Relaxed surfaces of Nb7Mo2 (Immm)

Miller indices refer to the conventional cell with roughly a = 9.8 Å, b = 9.8 Å, c = 3.3 Å. A slab's termination, or an adsorbate's site, needn't be the most stable one. Unless it was free, the lattice is the bulk crystal's, which may come from another functional.

A (110) slab (4 Mo and 14 Nb atoms), relaxed in r2SCAN with the first 6 atoms held:
18
Lattice="3.2449 0 0 1.6224 6.9481 0 0 0 26.408" pbc="T T F"
Nb 1.622 4.575 12.03
Nb 1.622 0.044 12.07
Mo 3.245 2.314 12.069
Nb 1.622 2.322 14.338
Nb 0 0 14.392
Nb 3.245 4.626 14.447
Nb 1.629 0.014 7.487
Nb 3.251 2.275 7.484
Nb 1.629 4.592 7.561
Nb 1.625 2.335 9.797
Mo 3.247 4.612 9.752
Nb 1.624 6.883 9.752
Nb 3.242 2.345 16.729
Mo 1.618 4.632 16.746
Nb 3.242 6.909 16.737
Mo 1.61 2.286 18.891
Nb 3.233 4.57 18.906
Nb 3.234 0.126 18.997

A (010) slab (6 Mo and 21 Nb atoms), relaxed in r2SCAN:
27
Lattice="3.2449 0 0 0 9.8044 0 0 0 27.8427" pbc="T T F"
Nb 0 0 7.447
Nb 0 3.041 7.512
Nb 0 6.763 7.512
Nb 1.622 4.902 8.907
Mo 1.622 1.603 8.985
Mo 1.622 8.201 8.985
Nb 0 0 10.572
Nb 0 3.259 10.571
Nb 0 6.546 10.571
Nb 1.622 1.681 12.323
Nb 1.622 8.123 12.323
Nb 1.622 4.902 12.352
Nb 0 0 13.921
Mo 0 3.276 13.921
Mo 0 6.528 13.921
Nb 1.622 1.681 15.519
Nb 1.622 4.902 15.49
Nb 1.622 8.123 15.519
Nb 0 0 17.271
Nb 0 3.259 17.272
Nb 0 6.546 17.272
Mo 1.622 1.603 18.857
Nb 1.622 4.902 18.936
Mo 1.622 8.201 18.857
Nb 0 3.041 20.331
Nb 0 6.763 20.331
Nb 0 0 20.396

A (301) slab (10 Mo and 35 Nb atoms), relaxed in r2SCAN:
45
Lattice="8.4834 0 0 2.7674 8.0193 0 0 0 24.0509" pbc="T T F"
Nb 3.746 2.67 7.438
Nb 9.378 2.623 7.469
Nb 6.581 2.755 7.49
Nb 4.751 5.322 7.49
Mo 7.498 5.344 7.526
Nb 10.253 5.404 7.509
Nb 8.453 7.929 7.509
Nb 5.539 8.009 7.469
Mo 11.232 8.006 7.54
Nb 1.879 1.339 9.701
Nb 7.528 1.301 9.699
Nb 4.698 1.377 9.723
Nb 2.835 3.991 9.723
Mo 5.624 4.009 9.705
Nb 8.412 4.046 9.731
Nb 6.569 6.632 9.731
Nb 3.686 6.692 9.699
Mo 9.36 6.672 9.71
Nb 0 0 12.025
Nb 2.827 0.055 12.049
Nb 0.974 2.654 12.049
Mo 3.76 2.68 12.021
Nb 6.537 2.731 12.025
Nb 4.714 5.288 12.025
Mo 7.491 5.339 12.03
Nb 10.277 5.365 12.002
Nb 8.424 7.964 12.002
Mo 1.891 1.348 14.341
Nb 4.682 1.387 14.32
Nb 2.838 3.973 14.32
Mo 5.627 4.011 14.345
Nb 8.416 4.028 14.328
Nb 6.553 6.642 14.328
Nb 9.372 6.68 14.35
Nb 7.565 1.327 14.352
Nb 3.722 6.718 14.352
Mo 0.019 0.013 16.51
Nb 2.798 0.09 16.542
Nb 0.998 2.615 16.542
Mo 3.753 2.675 16.525
Nb 5.712 0.01 16.582
Nb 6.5 2.697 16.561
Nb 4.67 5.264 16.561
Nb 7.505 5.35 16.613
Nb 1.873 5.396 16.582

A (031) slab (10 Mo and 35 Nb atoms), relaxed in r2SCAN:
45
Lattice="8.4834 0 0 -2.8178 8.0017 0 0 0 24.1028" pbc="T T F"
Nb 1.027 1.407 7.522
Nb 6.496 1.407 7.489
Nb -0.044 4.01 7.454
Nb 2.892 3.959 7.531
Nb -0.885 6.633 7.482
Nb 4.68 6.565 7.522
Nb 1.868 6.711 7.454
Mo 3.805 1.328 7.562
Mo 5.677 3.971 7.562
Nb 2.843 0.026 9.72
Mo 1.901 2.668 9.726
Nb 4.693 2.684 9.742
Mo 3.781 5.323 9.726
Nb 6.585 5.312 9.72
Nb -2.8 7.989 9.692
Nb -0.892 2.678 9.751
Nb 0.987 5.308 9.768
Nb 2.843 7.953 9.751
Nb 0.97 1.371 12.017
Nb 2.806 4.02 12.015
Nb 4.694 6.632 12.017
Nb 3.79 1.265 12.086
Nb 6.622 1.318 12.051
Mo 0.029 3.988 12.051
Nb 5.731 4.007 12.086
Nb -0.864 6.618 12.088
Mo 1.914 6.65 12.051
Nb 0.955 5.331 14.335
Nb 1.917 2.61 14.383
Nb 4.742 2.649 14.411
Nb -0.901 2.685 14.352
Mo -1.839 5.315 14.376
Nb 3.84 5.326 14.383
Nb -2.751 7.954 14.361
Mo 0.041 7.97 14.376
Nb 2.834 7.96 14.352
Mo 0.954 1.309 16.541
Mo 4.748 6.667 16.541
Nb 3.732 1.23 16.58
Nb 6.747 1.229 16.614
Nb 0.074 3.927 16.648
Nb 2.827 4.005 16.621
Nb 5.745 4.073 16.58
Nb 1.986 6.628 16.648
Nb -0.95 6.679 16.572

A (130) slab (16 Mo and 56 Nb atoms), relaxed in r2SCAN:
72
Lattice="3.2449 0 0 0 31.0179 0 0 0 27.2312" pbc="T T F"
Nb 0 10.467 7.551
Nb 0 0.04 7.671
Nb 1.622 26.085 7.678
Mo 1.622 12.305 8.379
Nb 1.622 2.034 8.452
Nb 0 7.424 8.505
Mo 0 27.889 8.527
Nb 0 17.468 8.587
Nb 1.622 22.979 8.655
Nb 0 14.284 9.254
Mo 1.622 9.33 9.433
Nb 0 4.04 9.468
Nb 1.622 19.542 9.5
Nb 1.622 29.961 9.501
Mo 0 24.906 9.572
Nb 1.622 6.168 10.368
Nb 0 11.328 10.443
Nb 1.622 16.521 10.497
Nb 0 21.734 10.485
Nb 0 1.07 10.619
Nb 1.622 26.864 10.601
Nb 0 8.229 11.45
Nb 1.622 13.462 11.416
Mo 0 18.605 11.486
Mo 1.622 3.089 11.561
Nb 1.622 23.803 11.597
Nb 0 29.004 11.635
Nb 0 5.099 12.488
Mo 0 15.496 12.473
Nb 1.622 10.291 12.608
Nb 1.622 20.657 12.557
Mo 1.622 0.02 12.653
Nb 0 25.835 12.775
Nb 0 12.42 13.525
Nb 1.622 17.589 13.49
Nb 0 2.107 13.601
Nb 1.622 7.232 13.63
Nb 0 22.767 13.741
Nb 1.622 27.937 13.706
Nb 1.622 14.521 14.456
Mo 0 9.318 14.579
Nb 0 30.065 14.624
Nb 1.622 4.24 14.743
Nb 0 19.699 14.674
Mo 1.622 24.86 14.758
Nb 1.622 11.353 15.597
Nb 0 16.554 15.634
Mo 0 6.249 15.67
Mo 1.622 21.752 15.745
Nb 1.622 1.109 15.781
Nb 0 26.894 15.816
Nb 1.622 8.268 16.612
Nb 0 13.492 16.63
Nb 1.622 18.622 16.747
Nb 0 23.835 16.734
Nb 1.622 29.029 16.788
Nb 0 3.171 16.863
Nb 0 10.395 17.731
Mo 1.622 15.45 17.659
Nb 0 20.815 17.731
Mo 0 0.008 17.798
Nb 1.622 5.298 17.763
Nb 1.622 26.072 17.977
Nb 0 17.378 18.576
Nb 1.622 22.888 18.644
Nb 1.622 1.915 18.726
Mo 1.622 12.468 18.704
Nb 0 7.305 18.779
Mo 0 28.052 18.852
Nb 1.622 9.298 19.56
Nb 0 14.271 19.553
Nb 1.622 29.889 19.68

A (211) slab (8 Mo and 28 Nb atoms), relaxed in r2SCAN:
36
Lattice="7.1351 0 0 -1.0768 8.4147 0 0 0 24.3814" pbc="T T F"
Nb 2.26 2.255 7.623
Mo 1.818 4.931 7.688
Nb 1.508 7.669 7.667
Nb -1.018 8.353 8.247
Nb 6.758 2.762 8.27
Nb -0.623 5.523 8.273
Nb 4.541 0.598 9.107
Mo 4.167 3.348 9.131
Nb 3.776 6.11 9.139
Nb 1.891 1.156 10.059
Nb 1.55 4.026 10.067
Mo 1.166 6.784 10.052
Nb 6.39 1.739 10.858
Nb 5.973 4.549 10.863
Nb 5.713 7.362 10.862
Nb 3.794 2.389 11.739
Mo 3.421 5.163 11.75
Nb 3.038 7.907 11.777
Mo 1.501 0.185 12.631
Nb 1.128 2.959 12.643
Nb 0.806 5.855 12.604
Nb 6.083 0.799 13.519
Nb 5.667 3.608 13.524
Nb 5.266 6.4 13.52
Nb 3.372 1.321 14.314
Nb 3.031 4.192 14.322
Mo 2.679 6.978 14.33
Nb 0.069 7.652 15.243
Mo 0.754 2 15.25
Nb 0.38 4.75 15.275
Nb 5.298 2.586 16.111
Nb 4.863 5.409 16.135
Nb 4.468 8.24 16.108
Mo 3.104 0.417 16.693
Nb 2.336 6.093 16.714
Nb 2.661 3.092 16.759

A (121) slab (8 Mo and 28 Nb atoms), relaxed in r2SCAN:
36
Lattice="7.1351 0 0 1.1367 8.4069 0 0 0 24.4145" pbc="T T F"
Nb 5.027 5.988 7.587
Mo 4.22 0.408 7.722
Nb 4.525 3.124 7.675
Nb 6.68 0.968 8.29
Nb 7.18 3.77 8.278
Nb 7.479 6.523 8.251
Nb 2.279 1.64 9.138
Mo 2.626 4.352 9.148
Nb 3.01 7.087 9.12
Nb 5.652 7.838 10.042
Mo 4.895 2.221 10.068
Nb 5.246 4.978 10.095
Nb 7.49 2.776 10.907
Nb 0.819 5.553 10.865
Nb 1.151 8.362 10.857
Nb 2.608 0.519 11.806
Nb 3.034 3.403 11.768
Mo 3.367 6.162 11.752
Nb 5.264 1.26 12.609
Nb 5.976 6.783 12.646
Mo 5.643 4.024 12.663
Nb 1.055 4.632 13.549
Nb 1.52 7.41 13.508
Nb 0.724 1.824 13.558
Nb 3.764 5.207 14.319
Mo 4.114 7.964 14.346
Nb 3.357 2.348 14.373
Nb 5.594 0.139 15.276
Nb 6 3.099 15.294
Mo 6.384 5.833 15.266
Nb 1.193 0.81 16.124
Nb 1.83 6.416 16.136
Nb 1.531 3.663 16.164
Mo 3.653 1.371 16.692
Nb 4.484 7.062 16.739
Nb 3.982 4.198 16.828

A (120) slab (20 Mo and 70 Nb atoms), relaxed in r2SCAN with the first 36 atoms held:
90
Lattice="3.2449 0 0 0 43.8855 0 0 0 25.7805" pbc="T T F"
Nb 1.622 6.591 11.062
Nb 1.622 13.958 11.073
Nb 1.622 21.166 11.051
Nb 1.622 28.533 11.062
Nb 1.622 35.901 11.073
Nb 1.622 43.108 11.051
Nb 0 8.81 11.746
Nb 0 30.753 11.746
Mo 0 16.112 11.79
Mo 0 38.054 11.79
Nb 0 1.503 11.854
Nb 0 23.445 11.854
Mo 1.622 3.66 12.533
Nb 1.622 18.269 12.47
Mo 1.622 25.603 12.533
Nb 1.622 40.212 12.47
Nb 1.622 10.961 12.578
Nb 1.622 32.904 12.578
Nb 0 5.814 13.251
Nb 0 13.181 13.262
Nb 0 20.549 13.273
Nb 0 27.756 13.251
Nb 0 35.124 13.262
Nb 0 42.492 13.273
Nb 1.622 15.401 13.946
Nb 1.622 37.344 13.946
Mo 1.622 0.759 13.99
Mo 1.622 22.702 13.99
Nb 1.622 8.093 14.054
Nb 1.622 30.036 14.054
Nb 0 2.917 14.67
Mo 0 10.251 14.733
Nb 0 24.86 14.67
Mo 0 32.194 14.733
Nb 0 17.552 14.778
Nb 0 39.495 14.778
Mo 0 3.082 7.715
Nb 0 10.36 7.677
Nb 0 32.283 7.689
Nb 1.622 5.058 8.113
Mo 1.622 12.426 8.272
Nb 1.622 27.006 8.345
Mo 1.622 34.368 8.281
Nb 1.622 19.661 8.415
Nb 1.622 41.579 8.391
Nb 0 7.331 8.846
Nb 0 14.51 8.83
Nb 0 36.452 8.824
Nb 0 43.778 8.826
Nb 0 21.879 8.875
Nb 0 29.229 8.858
Nb 1.622 2.209 9.548
Nb 1.622 24.04 9.544
Mo 1.622 9.531 9.578
Nb 1.622 16.764 9.641
Mo 1.622 31.474 9.584
Nb 1.622 38.703 9.655
Nb 0 11.705 10.339
Mo 0 18.996 10.34
Nb 0 33.657 10.348
Mo 0 40.947 10.34
Nb 0 4.396 10.408
Nb 0 26.304 10.368
Nb 1.622 12.362 15.439
Nb 1.622 27.091 15.449
Nb 1.622 5.156 15.459
Nb 1.622 19.734 15.499
Nb 1.622 34.376 15.452
Nb 1.622 41.697 15.496
Nb 0 22.04 16.145
Nb 0 0.112 16.162
Mo 0 7.329 16.192
Mo 0 29.276 16.188
Nb 0 14.633 16.283
Nb 0 36.731 16.288
Nb 1.622 2.224 16.93
Nb 1.622 9.529 16.888
Nb 1.622 24.169 16.914
Nb 1.622 31.515 16.859
Mo 1.622 38.82 16.904
Mo 1.622 16.901 16.956
Nb 0 33.759 17.442
Nb 0 40.765 17.514
Nb 0 4.378 17.582
Nb 0 18.768 17.568
Nb 0 26.32 17.576
Nb 0 11.784 17.691
Nb 1.622 6.632 18.097
Mo 1.622 13.771 18.104
Nb 1.622 28.575 18.088

A (011) slab (8 Mo and 28 Nb atoms), relaxed in r2SCAN with the first 12 atoms held:
36
Lattice="7.1351 0 0 -0.3989 7.1239 0 0 0 26.0697" pbc="T T F"
Nb 1.892 0.518 11.478
Nb 4.087 2.882 11.468
Nb 6.324 5.205 11.478
Nb 6.397 0.698 12.516
Mo 1.515 3.08 12.516
Mo 3.745 5.439 12.516
Nb 3.767 0.877 13.554
Nb 6.071 3.314 13.554
Nb 1.174 5.637 13.564
Nb 1.155 1.216 14.56
Nb 3.349 3.58 14.55
Nb 5.587 5.903 14.56
Nb 0.483 1.894 7.566
Nb 2.731 4.164 7.595
Nb 4.872 6.535 7.566
Nb 4.896 2.117 8.376
Nb 0.018 4.456 8.358
Nb 2.288 6.857 8.358
Mo 2.262 2.367 9.39
Mo 4.499 4.733 9.39
Nb -0.388 7.113 9.371
Nb 4.516 0.187 10.45
Nb 6.802 2.604 10.45
Nb 1.909 4.942 10.473
Mo 0.771 3.772 15.594
Mo 3.013 6.143 15.594
Nb 5.645 1.409 15.653
Nb 3.024 1.588 16.658
Nb 5.32 4.016 16.658
Nb 0.438 6.332 16.671
Nb 0.377 1.995 17.711
Nb 2.572 4.314 17.69
Nb 4.765 6.636 17.711
Mo 0.071 4.39 18.439
Mo 2.357 6.807 18.439
Nb 4.86 2.152 18.501

A (101) slab (8 Mo and 28 Nb atoms), relaxed in r2SCAN:
36
Lattice="7.1351 0 0 0.339 7.127 0 0 0 26.0822" pbc="T T F"
Nb 2.707 0.413 7.588
Nb 0.541 2.684 7.588
Mo 5.156 4.917 7.635
Nb 0.116 0.111 8.325
Nb 4.914 2.515 8.409
Nb 2.745 4.789 8.409
Mo 2.293 2.187 9.431
Nb 7.112 4.56 9.393
Nb 4.892 6.887 9.393
Nb 6.846 1.941 10.457
Mo 4.51 4.301 10.505
Nb 2.264 6.746 10.457
Nb 4.126 1.745 11.518
Nb 1.939 4.039 11.518
Nb 6.759 6.445 11.488
Mo 1.523 1.452 12.518
Nb 6.345 3.824 12.523
Nb 4.121 6.156 12.523
Nb 6.051 1.192 13.559
Mo 3.737 3.564 13.564
Nb 1.478 5.987 13.559
Nb 3.322 0.977 14.564
Nb 1.134 3.272 14.564
Nb 5.976 5.698 14.594
Mo 0.75 0.715 15.577
Nb 5.549 3.075 15.625
Nb 3.335 5.397 15.625
Nb 5.283 0.457 16.69
Mo 2.967 2.829 16.651
Nb 0.707 5.256 16.69
Nb 2.515 0.228 17.674
Nb 0.347 2.501 17.674
Nb 5.144 4.905 17.757
Mo 0.104 0.1 18.447
Nb 4.72 2.332 18.494
Nb 2.554 4.603 18.494
